Relaxed structures from a DFT study of interstitial N at the coincidence interface of Si-terminated NiSi2(111) with Si-terminated 3C-SiC(111)

They can include metastable forms and reference structures, such as a clean host or a free molecule. Learned potentials proposed many of the starting structures, and made any amorphous part.

A periodic cell (C52NNi36Si124), relaxed in r2SCAN with the first 53 atoms held:
213
Lattice="11.424 0 0 -5.712 9.8935 0 0 0 22.908" pbc="T T T"
Ni 3.898 2.085 0.01
Ni 7.672 2.325 0.01
Ni 5.577 5.473 0.01
Ni 0.246 2.235 0.47
Ni -3.891 8.561 0.47
Ni 3.656 8.981 0.47
Ni -1.801 5.4 0.63
Ni 1.938 5.625 0.63
Ni -0.126 8.751 0.63
Si 2.005 0.93 0.915
Si 9.618 1.262 0.915
Si 5.524 7.69 0.915
Si 5.745 1.11 0.989
Si 3.809 4.361 0.989
Si 7.593 4.412 0.989
Si 0.129 4.414 1.189
Si -1.945 7.572 1.189
Si 1.827 7.79 1.189
Si -5.708 9.89 19.834
Si 3.042 0.821 20.099
Si 6.178 1.5 20.095
Si 9.194 2.215 20.099
Si 0.776 2.957 20.073
Si 3.931 3.791 20.095
Si 7.038 4.592 20.095
Si -1.379 5.365 20.126
Si 1.758 6.009 20.126
Si 4.911 6.846 20.099
Si -3.531 7.741 20.073
Si -0.368 8.403 20.126
Si 2.766 9.079 20.073
C 9.785 0.465 20.57
C 1.231 1.185 20.57
C 6.131 8.233 20.57
C 4.431 2.074 20.747
C 7.415 2.792 20.747
C -1.005 3.548 20.674
C 2.133 4.172 20.678
C 5.301 5.017 20.747
C -3.157 5.958 20.678
C 0.004 6.592 20.711
C 3.144 7.24 20.674
C -2.128 8.987 20.674
C 1.035 9.646 20.678
Si -5.708 9.89 22.236
Si 5.716 3.294 22.285
Si -1.512 3.404 22.504
Si 1.989 3.573 22.499
Si -3.604 6.383 22.499
Si 3.522 6.873 22.504
Si -1.999 9.499 22.504
Si 1.626 9.821 22.499
Si 0.004 6.592 22.613
Si 3.785 2.148 2.435
Si 7.583 2.202 2.42
Si 5.644 5.466 2.413
Si -0.01 2.166 2.688
Si -3.883 8.714 2.68
Si 3.723 8.795 2.682
Si -1.921 5.444 2.811
Si 1.864 5.515 2.819
Si -0.088 8.746 2.819
Ni 5.683 1.112 3.347
Ni 9.416 1.126 3.346
Ni 3.794 4.335 3.346
Ni 7.507 4.363 3.318
Ni 5.597 7.588 3.328
Ni 1.93 1.037 3.364
Ni -0.012 4.352 3.532
Ni -1.996 7.639 3.54
Ni 1.849 7.707 3.559
Si 1.894 3.223 4.146
Si 5.662 3.261 4.112
Si 9.453 3.276 4.131
Si 7.5 6.545 4.144
Si 5.634 9.841 4.061
Si 7.548 0.004 4.229
Si 3.734 6.557 4.204
Si -1.933 9.846 4.201
Si -0.055 6.568 4.266
Si 1.827 1.01 5.715
Si 9.384 1.034 5.715
Si 5.615 1.055 5.697
Si 7.522 4.337 5.654
Si 3.736 4.363 5.686
Si 5.593 7.624 5.69
Si -0.057 4.322 5.808
Si -2.01 7.623 5.822
Si 1.823 7.693 5.851
Ni 5.572 9.814 6.331
Ni 1.861 3.229 6.441
Ni 5.633 3.25 6.413
Ni 9.436 3.247 6.407
Ni 7.512 6.515 6.443
Ni 3.687 6.575 6.54
Ni -1.975 9.785 6.536
Ni -0.071 6.55 6.555
Ni 1.733 9.849 6.598
Si 5.599 5.434 7.144
Si -0.07 2.069 7.224
Si 3.748 2.119 7.152
Si 7.543 2.184 7.181
Si -2.007 5.433 7.246
Si 1.813 5.401 7.283
Si -4.004 8.742 7.263
Si -0.116 8.689 7.469
Si 3.715 8.822 7.467
Si 9.48 3.236 8.731
Si 1.885 3.164 8.778
Si 5.597 3.261 8.763
Si 7.412 6.507 8.791
Si -0.123 6.489 8.901
Si 3.578 6.637 8.899
Si -2.075 9.704 8.882
Si 1.672 9.879 8.963
Ni 5.471 5.435 9.342
Ni 3.798 2.053 9.365
Ni 7.517 2.251 9.389
Ni -0.008 2.086 9.488
Ni -2.114 5.452 9.465
Ni -4.094 8.678 9.53
Ni 1.804 5.344 9.556
Ni -0.259 8.626 9.916
Ni 3.437 8.866 9.94
Si 3.737 4.208 10.243
Si 7.35 4.404 10.223
Si 2.047 0.993 10.292
Si 5.663 1.117 10.287
Si 5.381 7.453 10.325
Si 5.552 9.852 10.349
Si 9.336 1.387 10.37
Si -2.294 7.571 10.362
Si 1.674 7.477 10.479
Si 0.24 4.032 10.554
N -1.168 4.892 11.016
Si -0.391 8.396 12.428
Si 2.735 9.084 12.513
Si 3.007 0.827 12.572
Si 6.139 1.497 12.572
Si 9.267 2.211 12.64
Si 3.96 3.88 12.584
Si 7.102 4.551 12.58
Si 1.781 6.186 12.573
Si 4.959 6.896 12.606
Si -3.361 7.625 12.577
Si 0.031 0.019 12.672
Si 0.866 3.129 12.671
Si -1.293 5.276 12.656
C 0.946 9.617 13.128
C 1.3 1.342 13.239
C 4.374 2.073 13.155
C 7.488 2.756 13.173
C 2.216 4.393 13.21
C 5.342 5.095 13.168
C -3.025 5.832 13.208
C 0.002 6.616 13.174
C 3.18 7.349 13.203
C 6.285 8.141 13.211
C -2.13 8.959 13.151
C 9.696 0.458 13.265
C -0.892 3.521 13.3
Si 0.922 9.625 15.05
Si 9.684 0.481 15.122
Si 1.324 1.308 15.113
Si 4.398 2.052 15.071
Si 7.488 2.776 15.087
Si -0.876 3.542 15.143
Si 2.213 4.354 15.104
Si 5.314 5.087 15.083
Si -3.042 5.843 15.101
Si 0.022 6.616 15.073
Si 3.131 7.349 15.083
Si 6.229 8.127 15.092
Si -2.145 8.918 15.052
C 4.876 0.273 15.671
C 7.925 0.998 15.699
C -0.443 1.778 15.704
C 2.646 2.572 15.7
C 5.731 3.303 15.687
C 8.793 4.06 15.717
C 0.444 4.839 15.708
C 3.554 5.587 15.708
C 6.636 6.349 15.704
C -1.727 7.133 15.687
C 1.359 7.856 15.685
C 4.445 8.598 15.675
C -3.893 9.421 15.661
Si 4.433 8.592 17.542
Si -3.909 9.418 17.535
Si 4.858 0.267 17.58
Si 7.92 0.988 17.589
Si -0.456 1.775 17.559
Si 2.632 2.559 17.591
Si 5.725 3.299 17.592
Si 8.789 4.057 17.606
Si 0.431 4.829 17.603
Si 3.542 5.581 17.601
Si 6.631 6.355 17.594
Si -1.73 7.133 17.591
Si 1.351 7.849 17.589
C -5.689 9.89 18.018
C 3.101 0.801 18.186
C 6.163 1.52 18.203
C 9.205 2.268 18.197
C 0.841 3.041 18.182
C 3.967 3.812 18.206
C 7.045 4.567 18.208
C -1.331 5.349 18.218
C 1.772 6.065 18.22
C 4.881 6.828 18.197
C -3.48 7.663 18.177
C -0.396 8.388 18.212
C 2.688 9.092 18.175

A periodic cell (C52NNi36Si124), relaxed in r2SCAN with the first 53 atoms held:
213
Lattice="11.424 0 0 -5.712 9.8935 0 0 0 22.908" pbc="T T T"
Ni 3.898 2.085 0.01
Ni 7.672 2.325 0.01
Ni 5.577 5.473 0.01
Ni 0.246 2.235 0.47
Ni -3.891 8.561 0.47
Ni 3.656 8.981 0.47
Ni -1.801 5.4 0.63
Ni 1.938 5.625 0.63
Ni -0.126 8.751 0.63
Si 2.005 0.93 0.915
Si 9.618 1.262 0.915
Si 5.524 7.69 0.915
Si 5.745 1.11 0.989
Si 3.809 4.361 0.989
Si 7.593 4.412 0.989
Si 0.129 4.414 1.189
Si -1.945 7.572 1.189
Si 1.827 7.79 1.189
Si -5.708 9.89 19.834
Si 3.042 0.821 20.099
Si 6.178 1.5 20.095
Si 9.194 2.215 20.099
Si 0.776 2.957 20.073
Si 3.931 3.791 20.095
Si 7.038 4.592 20.095
Si -1.379 5.365 20.126
Si 1.758 6.009 20.126
Si 4.911 6.846 20.099
Si -3.531 7.741 20.073
Si -0.368 8.403 20.126
Si 2.766 9.079 20.073
C 9.785 0.465 20.57
C 1.231 1.185 20.57
C 6.131 8.233 20.57
C 4.431 2.074 20.747
C 7.415 2.792 20.747
C -1.005 3.548 20.674
C 2.133 4.172 20.678
C 5.301 5.017 20.747
C -3.157 5.958 20.678
C 0.004 6.592 20.711
C 3.144 7.24 20.674
C -2.128 8.987 20.674
C 1.035 9.646 20.678
Si -5.708 9.89 22.236
Si 5.716 3.294 22.285
Si -1.512 3.404 22.504
Si 1.989 3.573 22.499
Si -3.604 6.383 22.499
Si 3.522 6.873 22.504
Si -1.999 9.499 22.504
Si 1.626 9.821 22.499
Si 0.004 6.592 22.613
Si 3.796 2.139 2.436
Si 7.593 2.194 2.421
Si 5.649 5.459 2.415
Si 0.003 2.155 2.689
Si -3.866 8.696 2.686
Si 3.741 8.787 2.693
Si -1.916 5.423 2.812
Si 1.869 5.5 2.821
Si -0.07 8.728 2.822
Ni 5.697 1.099 3.338
Ni 3.8 4.322 3.34
Ni 7.505 4.348 3.328
Ni 1.947 1.025 3.363
Ni 9.43 1.132 3.37
Ni 5.624 7.569 3.367
Ni -0.005 4.337 3.544
Ni -1.975 7.615 3.545
Ni 1.857 7.682 3.576
Si 5.662 3.241 4.119
Si 5.653 9.835 4.058
Si 1.906 3.208 4.154
Si 9.455 3.28 4.171
Si 3.748 6.533 4.207
Si 7.535 6.516 4.189
Si -1.915 9.828 4.188
Si 1.849 9.885 4.219
Si -0.047 6.545 4.303
Si 1.846 0.984 5.716
Si 5.629 1.027 5.686
Si 9.409 1.045 5.732
Si 3.752 4.343 5.68
Si 7.518 4.303 5.665
Si 5.641 7.59 5.724
Si -0.043 4.308 5.82
Si -1.979 7.585 5.829
Si 1.845 7.665 5.868
Ni 5.594 9.8 6.325
Ni 5.615 3.208 6.426
Ni 1.882 3.208 6.456
Ni 9.442 3.279 6.482
Ni 7.588 6.448 6.52
Ni 3.715 6.543 6.544
Ni -1.947 9.755 6.511
Ni -0.059 6.517 6.633
Ni 1.76 9.831 6.576
Si 5.626 5.402 7.15
Si -0.08 2.062 7.199
Si 3.758 2.073 7.199
Si 7.539 2.16 7.17
Si -3.987 8.703 7.244
Si 1.848 5.386 7.289
Si -1.945 5.411 7.43
Si 3.741 8.792 7.432
Si -0.086 8.682 7.455
Si 1.849 3.188 8.761
Si 5.586 3.202 8.769
Si 9.467 3.237 8.828
Si -2.037 9.621 8.832
Si 7.55 6.401 8.877
Si 3.657 6.587 8.891
Si 1.702 9.851 8.938
Si -0.059 6.47 8.984
Ni 5.569 5.378 9.347
Ni 3.782 1.98 9.441
Ni 7.502 2.216 9.373
Ni -0.084 2.078 9.452
Ni -4.066 8.58 9.51
Ni 1.872 5.341 9.569
Si 1.806 0.933 9.888
Ni -1.859 5.324 9.855
Ni -0.226 8.63 9.91
Ni 3.479 8.822 9.889
Si 3.8 4.197 10.242
Si 5.705 1.083 10.305
Si 7.434 4.334 10.276
Si 5.415 7.39 10.331
Si 9.286 1.311 10.355
Si 0.115 4.13 10.413
Si -2.235 7.533 10.446
Si 5.505 9.776 10.357
Si 1.726 7.49 10.466
N 2.857 1.418 11.09
Si -1.344 5.315 12.448
Si -0.405 8.423 12.423
Si 1.79 6.179 12.532
Si 2.726 9.074 12.531
Si 6.134 1.504 12.602
Si 9.237 2.191 12.612
Si 0.832 3.139 12.575
Si 3.969 3.864 12.591
Si 7.086 4.554 12.597
Si 4.96 6.895 12.616
Si -3.368 7.668 12.596
Si 0.046 0.023 12.673
Si 3.078 0.915 12.672
C -0.014 6.612 13.087
C 0.945 9.619 13.136
C 1.293 1.354 13.229
C 7.484 2.755 13.181
C -0.936 3.55 13.177
C 2.197 4.38 13.16
C 5.333 5.099 13.179
C -3.043 5.851 13.184
C 3.177 7.344 13.201
C 6.278 8.151 13.216
C -2.126 9 13.173
C 9.697 0.455 13.252
C 4.428 2.105 13.257
Si 0.003 6.608 15.022
Si 9.68 0.486 15.113
Si 1.311 1.322 15.101
Si 4.424 2.074 15.123
Si 7.488 2.78 15.093
Si -0.899 3.567 15.068
Si 2.2 4.349 15.073
Si 5.313 5.093 15.091
Si -3.042 5.851 15.081
Si 3.125 7.348 15.078
Si 6.225 8.136 15.095
Si -2.143 8.932 15.062
Si 0.918 9.626 15.056
C 4.881 0.28 15.693
C 7.923 1 15.699
C -0.457 1.804 15.672
C 2.643 2.58 15.699
C 5.745 3.322 15.718
C 8.791 4.07 15.698
C 0.429 4.839 15.667
C 3.543 5.584 15.696
C 6.636 6.357 15.7
C -1.728 7.138 15.672
C 1.346 7.848 15.663
C 4.438 8.602 15.671
C -3.899 9.434 15.659
Si -0.463 1.791 17.54
Si 4.428 8.597 17.539
Si -3.913 9.427 17.533
Si 4.858 0.268 17.591
Si 7.919 0.99 17.59
Si 2.627 2.566 17.59
Si 5.733 3.31 17.608
Si 8.791 4.062 17.595
Si 0.423 4.83 17.581
Si 3.536 5.58 17.594
Si 6.633 6.361 17.591
Si -1.73 7.134 17.583
Si 1.343 7.844 17.578
C 0.017 0.008 18.011
C 3.099 0.807 18.187
C 6.165 1.524 18.208
C 9.202 2.274 18.191
C 0.836 3.047 18.175
C 3.966 3.817 18.207
C 7.051 4.575 18.211
C -1.331 5.352 18.211
C 1.765 6.063 18.21
C 4.878 6.83 18.192
C -3.481 7.669 18.173
C -0.398 8.387 18.212
C 2.682 9.09 18.17

A periodic cell (C52NNi36Si124), relaxed in r2SCAN with the first 53 atoms held:
213
Lattice="11.424 0 0 -5.712 9.8935 0 0 0 22.908" pbc="T T T"
Ni 3.898 2.085 0.01
Ni 7.672 2.325 0.01
Ni 5.577 5.473 0.01
Ni 0.246 2.235 0.47
Ni -3.891 8.561 0.47
Ni 3.656 8.981 0.47
Ni -1.801 5.4 0.63
Ni 1.938 5.625 0.63
Ni -0.126 8.751 0.63
Si 2.005 0.93 0.915
Si 9.618 1.262 0.915
Si 5.524 7.69 0.915
Si 5.745 1.11 0.989
Si 3.809 4.361 0.989
Si 7.593 4.412 0.989
Si 0.129 4.414 1.189
Si -1.945 7.572 1.189
Si 1.827 7.79 1.189
Si -5.708 9.89 19.834
Si 3.042 0.821 20.099
Si 6.178 1.5 20.095
Si 9.194 2.215 20.099
Si 0.776 2.957 20.073
Si 3.931 3.791 20.095
Si 7.038 4.592 20.095
Si -1.379 5.365 20.126
Si 1.758 6.009 20.126
Si 4.911 6.846 20.099
Si -3.531 7.741 20.073
Si -0.368 8.403 20.126
Si 2.766 9.079 20.073
C 9.785 0.465 20.57
C 1.231 1.185 20.57
C 6.131 8.233 20.57
C 4.431 2.074 20.747
C 7.415 2.792 20.747
C -1.005 3.548 20.674
C 2.133 4.172 20.678
C 5.301 5.017 20.747
C -3.157 5.958 20.678
C 0.004 6.592 20.711
C 3.144 7.24 20.674
C -2.128 8.987 20.674
C 1.035 9.646 20.678
Si -5.708 9.89 22.236
Si 5.716 3.294 22.285
Si -1.512 3.404 22.504
Si 1.989 3.573 22.499
Si -3.604 6.383 22.499
Si 3.522 6.873 22.504
Si -1.999 9.499 22.504
Si 1.626 9.821 22.499
Si 0.004 6.592 22.613
Si 3.82 2.093 2.419
Si 7.626 2.154 2.439
Si 5.684 5.416 2.424
Si 0.043 2.096 2.684
Si -3.827 8.638 2.687
Si 3.777 8.736 2.698
Si -1.867 5.381 2.816
Si 1.905 5.449 2.815
Si -0.036 8.68 2.827
Ni 1.993 0.959 3.339
Ni 5.715 1.049 3.332
Ni 3.83 4.253 3.314
Ni 7.563 4.309 3.342
Ni 9.477 1.077 3.383
Ni 5.673 7.519 3.364
Ni 0.041 4.276 3.536
Ni -1.935 7.569 3.561
Ni 1.89 7.627 3.572
Si 1.944 3.129 4.124
Si 5.711 3.195 4.089
Si 5.707 9.773 4.069
Si 9.511 3.22 4.186
Si 3.796 6.467 4.161
Si 7.583 6.469 4.228
Si -1.882 9.768 4.219
Si 1.887 9.837 4.193
Si -0.01 6.484 4.299
Si 3.805 4.228 5.644
Si 1.919 0.873 5.703
Si 5.693 0.94 5.694
Si 7.609 4.23 5.685
Si 5.713 7.506 5.743
Si 9.494 0.944 5.758
Si 0.024 4.222 5.811
Si -1.914 7.523 5.862
Si 1.919 7.587 5.876
Ni 5.7 9.694 6.331
Ni 1.921 3.075 6.413
Ni 5.697 3.148 6.373
Ni 9.543 3.187 6.504
Ni 3.796 6.41 6.45
Ni 1.84 9.767 6.497
Ni 0.001 6.444 6.616
Ni 7.661 6.379 6.577
Ni -1.897 9.672 6.567
Si 3.833 2.012 7.133
Si 7.608 2.066 7.161
Si 1.921 5.259 7.174
Si 5.695 5.313 7.153
Si 0.011 1.917 7.261
Si -1.87 5.32 7.438
Si -3.909 8.623 7.389
Si 3.792 8.674 7.354
Si 0.04 8.63 7.478
Si 5.698 3.073 8.72
Si 1.916 2.914 8.772
Si 9.586 3.111 8.819
Si 3.762 6.289 8.792
Si 0.01 6.326 8.942
Si 7.642 6.288 8.931
Si -1.912 9.537 8.916
Ni 3.87 1.892 9.344
Ni 7.616 2.11 9.36
Ni 1.906 5.066 9.376
Ni 5.676 5.219 9.353
Si 1.881 9.683 9.438
Ni -0.005 1.856 9.547
Ni 3.687 8.373 9.592
Ni -3.845 8.423 9.738
Ni -1.771 5.199 9.887
Ni -0.054 8.524 9.93
Si 3.844 4.058 10.203
Si 2.132 0.82 10.306
Si 5.736 1.048 10.31
Si 7.529 4.202 10.292
Si 1.846 7.114 10.323
Si 5.537 7.224 10.335
Si 5.659 9.626 10.281
Si 0.189 3.97 10.364
Si -1.978 7.39 10.464
Si 9.367 1.41 10.578
N 2.937 9.688 10.939
Si -1.359 5.367 12.446
Si -0.411 8.43 12.44
Si 1.79 6.24 12.545
Si 0.002 0.027 12.644
Si 2.991 0.855 12.571
Si 6.114 1.523 12.602
Si 0.804 3.194 12.586
Si 3.947 3.893 12.564
Si 7.069 4.566 12.593
Si 4.95 6.923 12.607
Si -3.417 7.682 12.553
Si 2.71 9.242 12.633
Si 9.24 2.3 12.703
C -0.011 6.647 13.103
C -2.158 8.989 13.148
C 1.261 1.391 13.191
C 4.354 2.098 13.164
C 7.451 2.786 13.218
C -0.934 3.634 13.221
C 2.188 4.428 13.152
C 5.309 5.115 13.173
C -3.071 5.879 13.17
C 3.158 7.444 13.17
C 6.252 8.175 13.234
C 0.913 9.656 13.18
C 9.701 0.541 13.325
Si -0.003 6.636 15.032
Si -2.168 8.945 15.047
Si 1.3 1.35 15.081
Si 4.378 2.078 15.076
Si 7.461 2.803 15.112
Si -0.9 3.614 15.098
Si 2.191 4.382 15.066
Si 5.295 5.11 15.082
Si -3.062 5.875 15.074
Si 3.114 7.395 15.069
Si 6.207 8.158 15.101
Si 0.89 9.655 15.08
Si 9.686 0.534 15.157
C 4.85 0.298 15.683
C 7.908 1.025 15.717
C -0.453 1.844 15.691
C 2.626 2.603 15.683
C 5.708 3.328 15.7
C 8.775 4.096 15.704
C 0.429 4.873 15.684
C 3.531 5.62 15.682
C 6.619 6.374 15.699
C -1.743 7.156 15.667
C 1.335 7.877 15.671
C 4.428 8.632 15.684
C -3.914 9.457 15.651
Si 4.421 8.61 17.546
Si -3.921 9.442 17.528
Si 4.842 0.283 17.586
Si 7.91 1.005 17.6
Si -0.461 1.81 17.552
Si 2.618 2.58 17.583
Si 5.712 3.316 17.598
Si 8.781 4.078 17.598
Si 0.422 4.848 17.59
Si 3.528 5.6 17.589
Si 6.623 6.37 17.589
Si -1.74 7.147 17.58
Si 1.337 7.859 17.583
C 0.012 0.021 18.013
C 3.089 0.82 18.185
C 6.152 1.534 18.207
C 9.198 2.287 18.194
C 0.835 3.063 18.18
C 3.955 3.83 18.202
C 7.038 4.581 18.207
C -1.338 5.364 18.212
C 1.762 6.078 18.214
C 4.872 6.841 18.193
C -3.489 7.68 18.17
C -0.407 8.4 18.209
C 2.676 9.102 18.175

A periodic cell (C52NNi36Si124), relaxed in r2SCAN with the first 53 atoms held:
213
Lattice="11.424 0 0 -5.712 9.8935 0 0 0 22.908" pbc="T T T"
Ni 3.898 2.085 0.01
Ni 7.672 2.325 0.01
Ni 5.577 5.473 0.01
Ni 0.246 2.235 0.47
Ni -3.891 8.561 0.47
Ni 3.656 8.981 0.47
Ni -1.801 5.4 0.63
Ni 1.938 5.625 0.63
Ni -0.126 8.751 0.63
Si 2.005 0.93 0.915
Si 9.618 1.262 0.915
Si 5.524 7.69 0.915
Si 5.745 1.11 0.989
Si 3.809 4.361 0.989
Si 7.593 4.412 0.989
Si 0.129 4.414 1.189
Si -1.945 7.572 1.189
Si 1.827 7.79 1.189
Si -5.708 9.89 19.834
Si 3.042 0.821 20.099
Si 6.178 1.5 20.095
Si 9.194 2.215 20.099
Si 0.776 2.957 20.073
Si 3.931 3.791 20.095
Si 7.038 4.592 20.095
Si -1.379 5.365 20.126
Si 1.758 6.009 20.126
Si 4.911 6.846 20.099
Si -3.531 7.741 20.073
Si -0.368 8.403 20.126
Si 2.766 9.079 20.073
C 9.785 0.465 20.57
C 1.231 1.185 20.57
C 6.131 8.233 20.57
C 4.431 2.074 20.747
C 7.415 2.792 20.747
C -1.005 3.548 20.674
C 2.133 4.172 20.678
C 5.301 5.017 20.747
C -3.157 5.958 20.678
C 0.004 6.592 20.711
C 3.144 7.24 20.674
C -2.128 8.987 20.674
C 1.035 9.646 20.678
Si -5.708 9.89 22.236
Si 5.716 3.294 22.285
Si -1.512 3.404 22.504
Si 1.989 3.573 22.499
Si -3.604 6.383 22.499
Si 3.522 6.873 22.504
Si -1.999 9.499 22.504
Si 1.626 9.821 22.499
Si 0.004 6.592 22.613
Si 3.816 2.163 2.413
Si 7.621 2.216 2.424
Si 5.681 5.478 2.424
Si 0.037 2.19 2.687
Si -3.828 8.741 2.692
Si 3.78 8.807 2.693
Si -1.874 5.456 2.819
Si 1.899 5.511 2.818
Si -0.045 8.755 2.82
Ni 5.712 1.133 3.313
Ni 3.829 4.33 3.327
Ni 7.559 4.374 3.337
Ni 1.983 1.091 3.372
Ni 9.47 1.163 3.359
Ni 5.665 7.595 3.377
Ni 1.887 7.697 3.545
Ni 0.03 4.362 3.56
Ni -1.937 7.651 3.564
Si 5.707 9.876 4.046
Si 7.593 0.026 4.141
Si 5.703 3.278 4.094
Si 1.936 3.264 4.218
Si 9.508 3.304 4.198
Si 3.783 6.544 4.181
Si 7.581 6.544 4.212
Si -1.896 9.869 4.188
Si -0.012 6.564 4.315
Si 5.663 1.093 5.645
Si 1.908 1.097 5.736
Si 9.502 1.09 5.712
Si 3.81 4.374 5.668
Si 7.616 4.354 5.682
Si 5.722 7.637 5.732
Si 1.886 7.672 5.828
Si 0.009 4.351 5.855
Si -1.94 7.652 5.857
Ni 5.71 9.865 6.302
Ni 5.698 3.274 6.388
Ni 1.805 9.874 6.428
Ni -1.89 3.286 6.527
Ni 3.772 6.556 6.494
Ni -1.92 9.845 6.512
Ni 1.93 3.343 6.569
Ni 7.653 6.497 6.567
Ni -0.012 6.556 6.648
Si 7.601 2.19 7.132
Si 3.825 2.162 7.171
Si 5.689 5.444 7.157
Si 3.836 8.825 7.187
Si 0.021 2.073 7.34
Si -3.909 8.765 7.325
Si 1.905 5.511 7.449
Si -0.065 8.758 7.364
Si -1.885 5.409 7.463
Si 7.494 0.019 8.692
Si 5.72 3.24 8.741
Si 3.802 6.581 8.826
Si -1.981 9.802 8.848
Si -1.804 3.185 8.919
Si 1.989 3.353 8.915
Si 7.643 6.449 8.923
Si -0.047 6.543 8.986
Ni 7.61 2.178 9.346
Ni 3.865 2.145 9.381
Ni 5.678 5.394 9.364
Ni 3.772 8.831 9.398
Ni 0.186 2.174 9.626
Ni -3.877 8.628 9.639
Ni -0.159 8.745 9.775
Ni -1.802 5.325 9.874
Ni 1.945 5.687 9.898
Si 2.164 1.007 10.324
Si 5.756 1.158 10.276
Si 3.874 4.295 10.275
Si 7.523 4.307 10.275
Si 5.54 7.46 10.289
Si 1.865 7.944 10.259
Si 5.692 9.889 10.291
Si -2.054 7.542 10.441
Si 9.153 1.055 10.462
Si 0.201 4.278 10.459
N 2.761 9.244 11.091
Si -1.347 5.308 12.424
Si 1.796 6.079 12.432
Si -0.413 8.405 12.454
Si 3 0.832 12.582
Si 6.122 1.481 12.601
Si 9.219 2.166 12.635
Si 0.8 3.131 12.578
Si 3.959 3.858 12.587
Si 7.079 4.536 12.585
Si 4.943 6.908 12.572
Si -3.388 7.649 12.57
Si 0.006 0.002 12.658
Si 2.698 9.112 12.781
C 0.009 6.594 13.048
C 1.266 1.345 13.21
C 4.368 2.064 13.17
C 7.461 2.739 13.19
C -0.96 3.536 13.176
C 2.192 4.336 13.177
C 5.325 5.097 13.164
C -3.051 5.841 13.165
C 3.131 7.317 13.181
C 6.261 8.142 13.214
C -2.149 8.968 13.167
C 0.897 9.615 13.22
C 9.698 0.463 13.343
Si 0.009 6.597 15.004
Si 1.304 1.313 15.093
Si 4.384 2.048 15.083
Si 7.471 2.768 15.096
Si -0.912 3.557 15.068
Si 2.191 4.328 15.074
Si 5.304 5.085 15.078
Si -3.052 5.843 15.068
Si 3.103 7.314 15.075
Si 6.209 8.122 15.091
Si -2.164 8.919 15.06
Si 0.874 9.623 15.106
Si 9.685 0.492 15.172
C 4.845 0.273 15.703
C 7.907 0.993 15.721
C -0.454 1.805 15.692
C 2.63 2.563 15.695
C 5.718 3.301 15.69
C 8.778 4.062 15.694
C 0.422 4.829 15.66
C 3.534 5.565 15.695
C 6.627 6.346 15.694
C -1.732 7.125 15.655
C 1.333 7.836 15.672
C 4.421 8.58 15.674
C -3.916 9.423 15.653
Si 4.42 8.582 17.543
Si -3.923 9.419 17.53
Si 4.839 0.266 17.598
Si 7.91 0.987 17.603
Si -0.462 1.79 17.552
Si 2.62 2.557 17.589
Si 5.717 3.299 17.595
Si 8.783 4.058 17.593
Si 0.418 4.825 17.579
Si 3.531 5.571 17.594
Si 6.626 6.352 17.587
Si -1.734 7.127 17.575
Si 1.336 7.835 17.584
C 0.009 0 18.01
C 3.086 0.801 18.19
C 6.153 1.519 18.208
C 9.198 2.271 18.194
C 0.834 3.045 18.177
C 3.959 3.808 18.205
C 7.041 4.566 18.204
C -1.337 5.347 18.208
C 1.761 6.056 18.21
C 4.873 6.82 18.193
C -3.485 7.662 18.167
C -0.405 8.383 18.21
C 2.676 9.083 18.173
